Relaxed structures from a DFT study of these cases:
- an O dangling bond (backed by two Hf) with added H near the interface of amorphous HfO2 on monolayer WS2
- an O dangling bond (backed by two Hf) near the interface of amorphous HfO2 on monolayer WS2

They can include metastable forms and reference structures, such as a clean host or a free molecule. Learned potentials proposed many of the starting structures, and made any amorphous part.

A periodic cell (H9Hf46O96S32W16, charge +1), relaxed in r2SCAN+rVV10:
199
Lattice="12.6808 0 0 0 10.9819 0 0 0 19.6542" pbc="T T T"
S 1.39 1.443 1.526
S 4.539 1.449 1.531
S 7.706 1.444 1.498
S 10.906 1.449 1.525
S 6.123 4.183 1.516
S 9.319 4.167 1.51
S 12.495 4.173 1.517
S 1.397 6.926 1.509
S 4.532 6.948 1.545
S 7.709 6.927 1.49
S 10.903 6.912 1.475
S 2.982 9.692 1.516
S 6.126 9.693 1.531
S 9.316 9.702 1.494
S 12.504 9.687 1.478
S 2.965 4.184 1.552
W 9.304 6.015 3.046
W 10.915 8.754 3.024
W 2.963 0.529 3.099
W 6.133 0.533 3.088
W 9.299 0.535 3.06
W 12.485 0.513 3.076
W 1.383 3.265 3.108
W 4.554 3.272 3.103
W 7.719 3.273 3.065
W 10.902 3.277 3.089
W 2.968 6.018 3.102
W 6.136 6.02 3.075
W 12.486 6.013 3.064
W 1.392 8.759 3.061
W 4.554 8.772 3.097
W 7.72 8.759 3.052
S 7.721 1.45 4.639
S 10.873 1.427 4.639
S 6.152 4.197 4.643
S 9.302 4.199 4.632
S 1.378 6.937 4.645
S 7.732 6.938 4.619
S 10.881 6.933 4.593
S 12.484 9.649 4.605
S 9.325 9.652 4.572
S 1.36 1.422 4.651
S 4.552 1.44 4.665
S 2.976 4.19 4.676
S 12.476 4.204 4.653
S 4.565 6.936 4.656
S 2.959 9.672 4.652
S 6.156 9.677 4.651
H 8.98 10.089 6.702
H 11.249 7.431 6.981
O 2.5 2.058 7.238
H 8.97 3.389 7.165
O 11.858 10.646 7.296
O 12.025 2.56 7.368
H 6.271 5.402 7.408
O 12.114 7.506 7.404
O 9.103 10.766 7.377
O 6.698 6.265 7.546
Hf 10.678 1.183 7.557
O 1.56 4.746 7.628
O 3.625 6.578 7.635
O 5.305 3.846 7.8
O 4.29 9.753 7.81
O 8.909 2.804 7.941
O 1.891 9.744 7.968
Hf 3.088 0.498 8.285
O 5.146 1.063 8.259
Hf 1.018 2.843 8.343
Hf 3.569 4.689 8.269
O 10.992 4.978 8.348
Hf 12.636 9.28 8.424
O 7.544 8.935 8.491
Hf 0.084 5.809 8.587
Hf 3.244 8.179 8.641
Hf 6.566 2.568 8.674
Hf 5.96 10.17 8.829
O 1.288 7.48 9.085
O 7.455 0.655 9.275
O 1.05 1.063 9.25
Hf 7.172 6.997 9.261
O 9.101 6.433 9.431
Hf 9.058 10.036 9.429
O 10.41 0.713 9.461
O 10.688 8.853 9.458
O 2.943 3.166 9.61
O 7.451 4.397 9.579
Hf 9.584 4.412 9.602
O 5.269 8.03 9.576
O 0.562 4.236 9.929
O 3.659 5.53 10.161
O 3.175 0.145 10.317
O 0.463 9.684 10.386
O 5.899 2.528 10.536
O 12.154 6.537 10.476
O 11.083 3.162 10.612
O 3.048 8.266 10.787
O 5.764 10.493 10.77
O 8.416 8.518 10.878
O 8.479 2.621 11.037
Hf 10.185 7.345 10.968
Hf 1.29 0.512 11.131
O 6.485 6.202 11.115
Hf 0.876 7.895 11.191
Hf 10.169 1.585 11.316
Hf 4.6 6.924 11.319
O 8.803 10.914 11.346
Hf 2.89 4 11.443
O 10.219 5.321 11.387
Hf 6.99 1.025 11.461
Hf 6.812 4.147 11.577
Hf 12.159 4.659 11.66
Hf 4.047 10.13 11.885
H 11.778 10.412 11.896
O 1.477 5.449 11.977
O 11.93 0.387 12.103
O 1.671 2.281 12.104
O 11.611 8.328 12.148
O 4.841 4.265 12.279
O 5.24 8.56 12.508
O 2.098 10.255 12.518
Hf 8.219 9.272 12.791
O 4.613 0.641 12.977
O 9.271 7.382 13.019
O 6.835 2.431 13.071
O 8.18 4.666 13.051
O 1.478 7.895 13.057
O 3.718 6.547 13.159
O 7.123 10.863 13.234
O 9.866 1.723 13.323
O 12.266 3.546 13.388
O 12.146 6.14 13.641
O 9.908 9.825 13.573
O 2.751 4.004 13.679
Hf 1.767 6.078 14.011
Hf 11.038 7.938 14.103
Hf 1.298 2.601 14.184
O 5.997 5.932 14.201
Hf 11.084 0.357 14.287
Hf 8.509 3.021 14.317
Hf 8.031 6.276 14.414
Hf 5.001 7.724 14.365
O 7.162 8.296 14.422
Hf 1.591 9.459 14.406
Hf 5.882 0.887 14.491
Hf 4.612 4.451 14.457
O 12.226 9.599 14.581
O 1.685 0.557 14.69
O 3.552 9.114 14.846
O 4.739 2.483 15.146
Hf 11.533 4.777 15.191
O 9.965 6.16 15.162
O 0.912 4.562 15.339
O 12.391 1.749 15.386
O 1.363 7.538 15.394
O 10.158 3.262 15.506
O 7.784 4.517 15.528
O 3.417 5.815 15.485
O 7.501 1.777 15.564
O 5.693 10.293 15.706
O 10.078 0.535 15.895
O 9.899 8.719 15.932
O 2.227 2.598 16.143
O 11.962 6.588 16.38
O 5.219 7.781 16.386
O 7.829 6.916 16.499
O 5.265 4.488 16.609
Hf 7.06 8.876 16.628
Hf 1.253 0.722 16.748
O 1.622 9.676 16.657
Hf 3.881 9.514 16.873
Hf 11.187 2.104 17.103
Hf 4.21 2.468 17.124
Hf 10.145 7.099 17.138
O 11.798 4.112 17.187
O 8.044 10.504 17.247
O 3.315 0.534 17.32
Hf 1.198 3.993 17.324
Hf 0.805 7.738 17.265
O 12.029 0.115 17.422
Hf 7.178 5.059 17.355
Hf 7.723 1.544 17.544
Hf 3.784 5.994 17.463
Hf 10.219 10.161 17.458
O 3.041 7.916 17.815
O 5.777 1.581 17.936
O 1.596 5.933 17.857
O 0.501 2.218 18.04
O 11.578 8.446 17.982
O 3.221 4.01 18.07
O 7.821 3.429 18.161
O 5.624 9.396 18.174
O 9.726 1.27 18.26
O 9.14 5.653 18.254
O 8.925 8.476 18.302
O 5.647 6.074 18.53
H 5.833 10.234 18.611
H 9.509 4.876 18.692
H 5.806 6.855 19.075
H 8.785 8.249 19.227

A periodic cell (H9Hf46O96S32W16, net moment 1 μB), relaxed in r2SCAN+rVV10:
199
Lattice="12.6808 0 0 0 10.9819 0 0 0 19.6542" pbc="T T T"
S 7.655 1.425 1.435
S 1.372 1.403 1.516
S 4.521 1.412 1.528
S 10.876 1.387 1.546
S 2.947 4.143 1.548
S 6.107 4.147 1.51
S 9.306 4.125 1.507
S 12.472 4.126 1.515
S 1.384 6.879 1.506
S 4.52 6.917 1.542
S 7.702 6.899 1.483
S 10.889 6.859 1.462
S 12.509 9.634 1.474
S 2.975 9.653 1.511
S 6.124 9.663 1.527
S 9.327 9.677 1.509
W 9.289 5.976 3.042
W 7.713 8.728 3.048
W 10.945 8.683 3.023
W 12.494 0.446 3.07
W 2.94 0.492 3.092
W 6.135 0.517 3.082
W 9.177 0.557 3.062
W 1.364 3.223 3.104
W 4.536 3.238 3.096
W 7.696 3.217 3.059
W 10.882 3.234 3.09
W 2.955 5.977 3.096
W 6.128 5.988 3.066
W 12.464 5.969 3.062
W 1.388 8.714 3.059
W 4.548 8.744 3.091
S 1.343 1.382 4.649
S 10.844 1.369 4.633
S 6.137 4.164 4.632
S 9.283 4.157 4.63
S 12.457 4.158 4.649
S 1.369 6.89 4.641
S 4.558 6.903 4.641
S 7.722 6.908 4.612
S 10.866 6.881 4.602
S 2.955 9.633 4.648
S 6.152 9.648 4.647
S 9.331 9.632 4.552
S 12.491 9.599 4.606
S 4.534 1.404 4.655
S 7.664 1.443 4.694
S 2.962 4.151 4.672
H 8.988 10.072 6.664
H 11.335 7.405 6.9
H 8.97 3.361 7.137
O 2.462 1.991 7.259
O 11.905 10.624 7.326
O 12.035 2.55 7.396
H 6.271 5.391 7.364
O 12.146 7.476 7.422
O 9.142 10.715 7.369
Hf 10.705 1.155 7.505
O 6.675 6.259 7.533
O 1.547 4.716 7.633
O 3.635 6.573 7.565
O 5.306 3.833 7.772
O 4.302 9.725 7.838
O 8.916 2.798 7.931
O 1.906 9.695 8.012
Hf 3.571 4.694 8.215
Hf 3.079 0.449 8.318
O 5.143 1.047 8.265
Hf 1.03 2.802 8.37
O 11.02 4.939 8.403
Hf 12.653 9.246 8.449
O 7.544 8.93 8.496
Hf 6.56 2.555 8.643
Hf 0.097 5.784 8.591
Hf 3.286 8.126 8.649
Hf 5.968 10.177 8.844
O 1.332 7.415 9.09
Hf 7.155 6.998 9.235
O 7.479 0.65 9.253
O 1.024 1.051 9.319
O 10.419 0.715 9.429
O 9.088 6.401 9.418
Hf 9.078 10.035 9.408
O 10.688 8.826 9.481
O 2.983 3.173 9.568
Hf 9.567 4.335 9.606
O 7.437 4.385 9.555
O 5.271 7.996 9.591
O 0.666 4.25 10.006
O 3.625 5.584 10.089
O 3.159 0.13 10.324
O 0.469 9.612 10.419
O 5.922 2.516 10.52
O 12.128 6.561 10.492
O 11.123 3.172 10.595
O 3.068 8.227 10.818
O 5.792 10.525 10.781
Hf 10.124 7.284 10.927
O 8.415 8.51 10.878
O 8.541 2.634 11.004
O 6.528 6.209 11.103
Hf 1.172 0.486 11.212
Hf 0.988 7.816 11.172
Hf 10.29 1.547 11.315
O 8.859 10.904 11.329
Hf 7.075 1.047 11.432
Hf 2.796 4.034 11.363
O 10.182 5.291 11.381
Hf 4.626 6.844 11.361
Hf 6.802 4.148 11.543
Hf 12.136 4.695 11.659
Hf 4.043 10.128 11.852
O 1.47 5.567 11.963
H 11.564 9.353 11.983
O 1.722 2.304 12.083
O 11.996 0.64 12.188
O 4.808 4.415 12.189
O 11.617 8.399 12.15
O 5.264 8.553 12.468
O 2.104 10.255 12.529
Hf 8.24 9.286 12.785
O 4.559 0.591 13.029
O 6.804 2.448 13.034
O 8.149 4.677 13.036
O 9.29 7.379 13.02
O 1.434 7.928 13.074
O 3.712 6.614 13.219
O 7.143 10.889 13.212
O 9.793 1.7 13.304
O 12.264 3.596 13.37
O 2.737 4.056 13.627
O 12.052 6.185 13.556
O 9.949 9.808 13.553
Hf 1.783 6.121 14.018
Hf 1.298 2.628 14.14
Hf 11.146 0.387 14.186
O 5.973 5.988 14.192
Hf 10.997 7.936 14.235
Hf 8.488 3.019 14.29
Hf 4.591 4.503 14.431
Hf 8.01 6.279 14.396
Hf 5.034 7.818 14.359
O 7.185 8.322 14.417
Hf 1.593 9.488 14.407
Hf 5.869 0.897 14.465
O 12.225 9.593 14.602
O 1.662 0.588 14.672
O 3.553 9.159 14.851
O 4.738 2.529 15.1
Hf 11.509 4.812 15.127
O 9.911 6.152 15.189
O 0.884 4.628 15.298
O 12.392 1.803 15.353
O 10.15 3.293 15.447
O 1.43 7.572 15.403
O 7.748 4.526 15.506
O 3.37 5.775 15.507
O 7.491 1.795 15.556
O 5.705 10.288 15.676
O 10.133 0.548 15.835
O 9.84 8.719 15.924
O 2.216 2.657 16.099
O 11.912 6.786 16.189
O 5.21 7.802 16.386
O 7.813 6.928 16.499
O 5.248 4.517 16.588
Hf 7.07 8.895 16.644
Hf 1.24 0.778 16.726
O 1.613 9.725 16.658
Hf 3.88 9.556 16.874
Hf 11.17 2.155 17.047
Hf 4.192 2.537 17.082
O 11.766 4.216 17.128
Hf 10.112 7.118 17.163
Hf 0.787 7.809 17.242
O 8.047 10.547 17.203
O 3.305 0.586 17.276
Hf 1.177 4.061 17.279
Hf 7.163 5.076 17.341
O 12.035 0.164 17.414
Hf 10.213 10.226 17.413
Hf 7.689 1.572 17.543
Hf 3.769 6.041 17.46
O 1.528 6 17.826
O 3.031 7.959 17.809
O 5.739 1.633 17.893
O 0.464 2.298 17.983
O 3.183 4.07 18.044
O 11.548 8.461 17.972
O 7.824 3.451 18.136
O 9.721 1.304 18.197
O 5.624 9.431 18.162
O 9.113 5.675 18.265
O 8.889 8.519 18.271
O 5.63 6.064 18.517
H 5.829 10.23 18.668
H 9.461 4.924 18.764
H 5.787 6.744 19.183
H 8.771 8.4 19.222

A periodic cell (H9Hf46O96S32W16, net moment 1 μB), relaxed in r2SCAN+rVV10:
199
Lattice="12.6808 0 0 0 10.9819 0 0 0 19.6542" pbc="T T T"
S 7.662 1.424 1.433
S 1.379 1.401 1.515
S 4.527 1.41 1.526
S 10.884 1.386 1.545
S 2.952 4.141 1.543
S 6.112 4.146 1.507
S 9.311 4.123 1.501
S 12.479 4.124 1.51
S 1.389 6.879 1.5
S 4.527 6.916 1.537
S 7.707 6.897 1.48
S 10.894 6.859 1.458
S 12.515 9.635 1.471
S 2.982 9.651 1.508
S 6.13 9.661 1.523
S 9.334 9.676 1.506
W 9.295 5.974 3.037
W 7.72 8.726 3.045
W 10.951 8.683 3.019
W 12.501 0.446 3.069
W 2.946 0.49 3.09
W 6.142 0.515 3.079
W 9.184 0.554 3.059
W 1.371 3.221 3.101
W 4.541 3.237 3.092
W 7.703 3.216 3.055
W 10.887 3.234 3.085
W 2.961 5.975 3.09
W 6.133 5.986 3.063
W 12.47 5.968 3.055
W 1.394 8.713 3.055
W 4.555 8.742 3.087
S 1.35 1.381 4.648
S 10.848 1.371 4.63
S 6.143 4.161 4.63
S 9.289 4.157 4.626
S 12.464 4.158 4.644
S 1.374 6.888 4.635
S 4.562 6.9 4.639
S 7.728 6.906 4.608
S 10.871 6.878 4.596
S 2.961 9.63 4.644
S 6.158 9.646 4.644
S 9.337 9.629 4.55
S 12.497 9.598 4.603
S 4.541 1.403 4.652
S 7.671 1.442 4.689
S 2.967 4.151 4.666
H 8.975 10.093 6.656
H 11.33 7.439 6.87
H 8.944 3.39 7.137
O 2.5 2.077 7.243
O 11.877 10.663 7.296
O 12.015 2.572 7.386
H 6.264 5.414 7.38
O 12.143 7.515 7.39
O 9.112 10.741 7.361
Hf 10.673 1.186 7.493
O 6.682 6.277 7.543
O 1.554 4.752 7.625
O 3.622 6.585 7.628
O 5.304 3.855 7.792
O 4.291 9.759 7.808
O 8.895 2.828 7.931
O 1.896 9.749 7.971
Hf 3.565 4.694 8.249
Hf 3.089 0.507 8.273
O 5.143 1.073 8.253
Hf 1.014 2.85 8.341
O 11.002 4.985 8.351
Hf 12.641 9.288 8.413
O 7.539 8.938 8.485
Hf 6.569 2.579 8.65
Hf 0.088 5.823 8.575
Hf 3.248 8.184 8.638
Hf 5.961 10.18 8.815
O 1.294 7.483 9.091
O 1.057 1.071 9.245
O 7.455 0.662 9.255
Hf 7.168 7.002 9.252
O 10.391 0.736 9.419
O 9.101 6.44 9.418
O 10.693 8.863 9.449
Hf 9.062 10.044 9.4
O 2.954 3.176 9.604
O 7.444 4.417 9.569
Hf 9.579 4.417 9.587
O 5.266 8.033 9.573
O 0.587 4.249 9.94
O 3.646 5.55 10.145
O 3.18 0.154 10.306
O 0.469 9.69 10.38
O 5.906 2.537 10.518
O 12.148 6.546 10.464
O 11.092 3.175 10.598
O 3.05 8.277 10.789
O 5.769 10.504 10.759
O 8.418 8.527 10.865
O 8.486 2.636 11.008
Hf 10.182 7.355 10.953
Hf 1.295 0.519 11.123
O 6.486 6.215 11.111
Hf 0.876 7.898 11.187
Hf 10.173 1.591 11.279
Hf 4.599 6.923 11.316
O 8.806 10.923 11.325
Hf 6.998 1.037 11.44
Hf 2.867 4.026 11.421
O 10.214 5.33 11.378
Hf 6.806 4.157 11.562
Hf 12.153 4.674 11.649
Hf 4.05 10.134 11.87
H 11.778 10.421 11.874
O 1.466 5.489 11.971
O 11.927 0.397 12.077
O 1.666 2.294 12.092
O 11.608 8.336 12.135
O 4.831 4.291 12.255
O 5.247 8.569 12.496
O 2.105 10.269 12.512
Hf 8.214 9.283 12.775
O 4.61 0.641 12.973
O 8.175 4.677 13.038
O 9.269 7.394 13.007
O 6.836 2.441 13.051
O 1.477 7.915 13.054
O 3.717 6.564 13.159
O 7.126 10.879 13.219
O 9.863 1.74 13.293
O 12.267 3.568 13.377
O 12.145 6.163 13.647
O 9.903 9.841 13.553
O 2.74 4.027 13.661
Hf 1.759 6.098 14.008
Hf 11.03 7.96 14.091
Hf 1.295 2.619 14.172
O 5.996 5.95 14.187
Hf 11.079 0.379 14.263
Hf 8.507 3.031 14.304
Hf 4.603 4.476 14.441
Hf 8.032 6.288 14.403
Hf 5.005 7.746 14.357
O 7.165 8.309 14.413
Hf 1.587 9.477 14.4
Hf 5.883 0.898 14.48
O 12.222 9.624 14.555
O 1.686 0.574 14.676
O 3.543 9.117 14.841
O 4.735 2.502 15.117
Hf 11.529 4.795 15.192
O 9.967 6.182 15.155
O 0.908 4.578 15.332
O 12.388 1.763 15.364
O 1.335 7.556 15.391
O 10.158 3.276 15.485
O 7.786 4.531 15.512
O 3.405 5.831 15.478
O 7.5 1.791 15.556
O 5.687 10.295 15.683
O 10.077 0.547 15.87
O 9.915 8.729 15.913
O 2.223 2.616 16.125
O 11.96 6.575 16.413
O 5.215 7.789 16.379
O 7.83 6.93 16.487
O 5.263 4.506 16.578
Hf 7.054 8.884 16.631
O 1.617 9.692 16.648
Hf 1.252 0.738 16.734
Hf 3.877 9.53 16.865
Hf 11.186 2.112 17.088
Hf 4.206 2.489 17.099
Hf 10.145 7.117 17.14
O 11.797 4.112 17.177
O 8.042 10.518 17.208
O 3.314 0.55 17.294
Hf 1.197 4.007 17.317
Hf 7.181 5.07 17.344
Hf 0.802 7.751 17.269
O 12.028 0.13 17.396
Hf 10.216 10.179 17.441
Hf 7.713 1.551 17.546
Hf 3.784 6.011 17.456
O 1.601 5.945 17.848
O 3.032 7.931 17.799
O 5.764 1.599 17.904
O 0.505 2.226 18.021
O 3.223 4.025 18.049
O 11.575 8.47 17.967
O 7.824 3.437 18.133
O 9.725 1.274 18.233
O 9.136 5.659 18.233
O 5.617 9.41 18.159
O 8.919 8.5 18.282
O 5.647 6.057 18.512
H 5.822 10.22 18.648
H 9.499 4.915 18.73
H 5.798 6.734 19.185
H 8.806 8.362 19.23

A periodic cell (H9Hf46O96S32W16, charge -1), relaxed in r2SCAN+rVV10:
199
Lattice="12.6808 0 0 0 10.9819 0 0 0 19.6542" pbc="T T T"
S 7.629 1.423 1.299
S 1.344 1.422 1.51
S 4.503 1.426 1.523
S 9.266 4.141 1.507
S 12.435 4.139 1.512
S 2.92 4.157 1.535
S 6.103 4.157 1.512
S 1.35 6.894 1.496
S 4.493 6.933 1.519
S 7.679 6.933 1.466
S 10.859 6.884 1.451
S 2.942 9.668 1.497
S 6.091 9.699 1.52
S 9.302 9.725 1.504
S 12.482 9.654 1.468
S 10.837 1.397 1.556
W 7.678 3.122 3.047
W 9.253 6.021 3.032
W 1.361 8.73 3.049
W 10.921 8.708 3.016
W 7.687 8.757 3.031
W 2.907 0.499 3.082
W 12.476 0.458 3.069
W 6.185 0.581 3.064
W 9.071 0.631 3.051
W 1.336 3.243 3.098
W 10.849 3.249 3.089
W 4.512 3.256 3.082
W 2.932 5.993 3.08
W 6.112 6.029 3.05
W 12.431 5.985 3.054
W 4.504 8.757 3.075
S 9.295 9.684 4.529
S 1.322 1.403 4.648
S 4.523 1.418 4.631
S 10.801 1.376 4.631
S 6.131 4.175 4.603
S 9.232 4.173 4.618
S 12.425 4.176 4.643
S 1.343 6.903 4.626
S 4.533 6.919 4.631
S 7.693 6.948 4.601
S 10.834 6.906 4.599
S 2.928 9.646 4.638
S 12.467 9.613 4.6
S 6.121 9.684 4.623
S 2.943 4.17 4.658
S 7.632 1.459 4.798
H 8.964 10.089 6.643
H 11.4 7.442 6.8
H 8.934 3.372 7.129
O 2.522 2.088 7.264
O 11.904 10.677 7.312
O 12.015 2.572 7.413
H 6.279 5.412 7.354
O 12.168 7.519 7.387
O 9.144 10.7 7.373
Hf 10.673 1.183 7.464
O 1.565 4.747 7.635
O 6.694 6.267 7.552
O 3.636 6.571 7.652
O 5.316 3.844 7.811
O 4.304 9.754 7.814
O 8.905 2.834 7.943
O 1.91 9.746 7.982
Hf 3.105 0.507 8.277
O 5.154 1.067 8.269
Hf 1.019 2.848 8.35
Hf 3.576 4.678 8.258
O 11.011 4.99 8.349
Hf 12.653 9.289 8.414
O 7.552 8.924 8.498
Hf 6.588 2.568 8.65
Hf 0.099 5.823 8.571
Hf 3.259 8.181 8.641
Hf 5.978 10.172 8.815
O 1.308 7.477 9.099
O 7.468 0.649 9.258
O 1.076 1.067 9.253
Hf 7.183 6.985 9.258
O 10.386 0.739 9.408
O 9.117 6.437 9.423
Hf 9.078 10.036 9.4
O 10.715 8.86 9.463
O 2.961 3.174 9.626
O 7.46 4.416 9.581
Hf 9.595 4.413 9.58
O 5.282 8.025 9.576
O 0.583 4.245 9.935
O 3.675 5.534 10.162
O 3.2 0.154 10.314
O 0.488 9.687 10.386
O 5.926 2.527 10.526
O 12.163 6.541 10.467
O 11.098 3.17 10.603
O 3.066 8.277 10.787
O 5.787 10.488 10.762
O 8.436 8.517 10.876
O 8.492 2.624 11.014
Hf 10.199 7.35 10.961
Hf 1.316 0.516 11.127
O 6.5 6.205 11.125
Hf 0.889 7.894 11.188
Hf 10.179 1.582 11.274
Hf 4.617 6.931 11.312
O 8.814 10.914 11.331
Hf 2.901 4.021 11.441
O 10.228 5.325 11.38
Hf 7.005 1.024 11.453
Hf 6.831 4.144 11.573
Hf 12.166 4.668 11.647
Hf 4.072 10.139 11.882
H 11.796 10.418 11.866
O 1.483 5.474 11.974
O 11.942 0.394 12.071
O 1.687 2.287 12.103
O 11.628 8.328 12.141
O 4.857 4.255 12.277
O 5.257 8.566 12.506
O 2.127 10.27 12.52
Hf 8.234 9.274 12.784
O 4.655 0.642 12.973
O 9.289 7.384 13.016
O 6.863 2.425 13.07
O 8.197 4.66 13.05
O 3.734 6.548 13.148
O 1.502 7.911 13.053
O 7.149 10.867 13.238
O 9.878 1.732 13.293
O 12.285 3.565 13.379
O 12.163 6.159 13.647
O 9.926 9.832 13.553
O 2.757 4.024 13.674
Hf 1.777 6.094 14.009
Hf 11.048 7.952 14.103
Hf 1.309 2.615 14.177
O 6.014 5.938 14.186
Hf 11.1 0.375 14.257
Hf 8.519 3.01 14.334
Hf 8.049 6.277 14.407
Hf 5.016 7.728 14.363
O 7.177 8.296 14.415
Hf 1.608 9.472 14.405
Hf 5.917 0.894 14.506
Hf 4.623 4.466 14.45
O 12.243 9.618 14.555
O 1.702 0.571 14.678
O 3.565 9.116 14.845
O 4.747 2.49 15.121
Hf 11.546 4.792 15.191
O 9.982 6.168 15.162
O 0.926 4.581 15.336
O 12.405 1.761 15.363
O 1.356 7.554 15.39
O 10.181 3.268 15.486
O 7.798 4.524 15.519
O 3.432 5.844 15.474
O 7.515 1.782 15.601
O 5.702 10.292 15.705
O 10.102 0.536 15.863
O 9.929 8.715 15.911
O 2.231 2.616 16.129
O 11.975 6.586 16.399
O 5.231 7.779 16.377
O 7.85 6.919 16.489
O 5.276 4.502 16.574
Hf 7.075 8.872 16.645
O 1.633 9.69 16.646
Hf 1.265 0.736 16.736
Hf 3.901 9.533 16.872
Hf 11.198 2.11 17.088
Hf 4.212 2.495 17.104
Hf 10.16 7.112 17.149
O 11.81 4.117 17.175
O 8.063 10.514 17.19
O 3.325 0.547 17.293
Hf 1.207 4.01 17.323
Hf 0.816 7.754 17.27
O 12.047 0.125 17.391
Hf 7.201 5.063 17.354
Hf 10.23 10.179 17.441
Hf 3.801 6.016 17.46
Hf 7.708 1.53 17.627
O 1.611 5.95 17.842
O 3.047 7.933 17.794
O 5.753 1.617 17.918
O 0.512 2.227 18.017
O 3.23 4.035 18.044
O 11.589 8.468 17.965
O 7.863 3.429 18.117
O 9.751 1.254 18.227
O 9.146 5.661 18.242
O 5.64 9.362 18.166
O 8.93 8.501 18.278
O 5.662 6.043 18.508
H 9.495 4.952 18.8
H 5.846 10.072 18.79
H 5.802 6.649 19.247
H 8.82 8.4 19.233
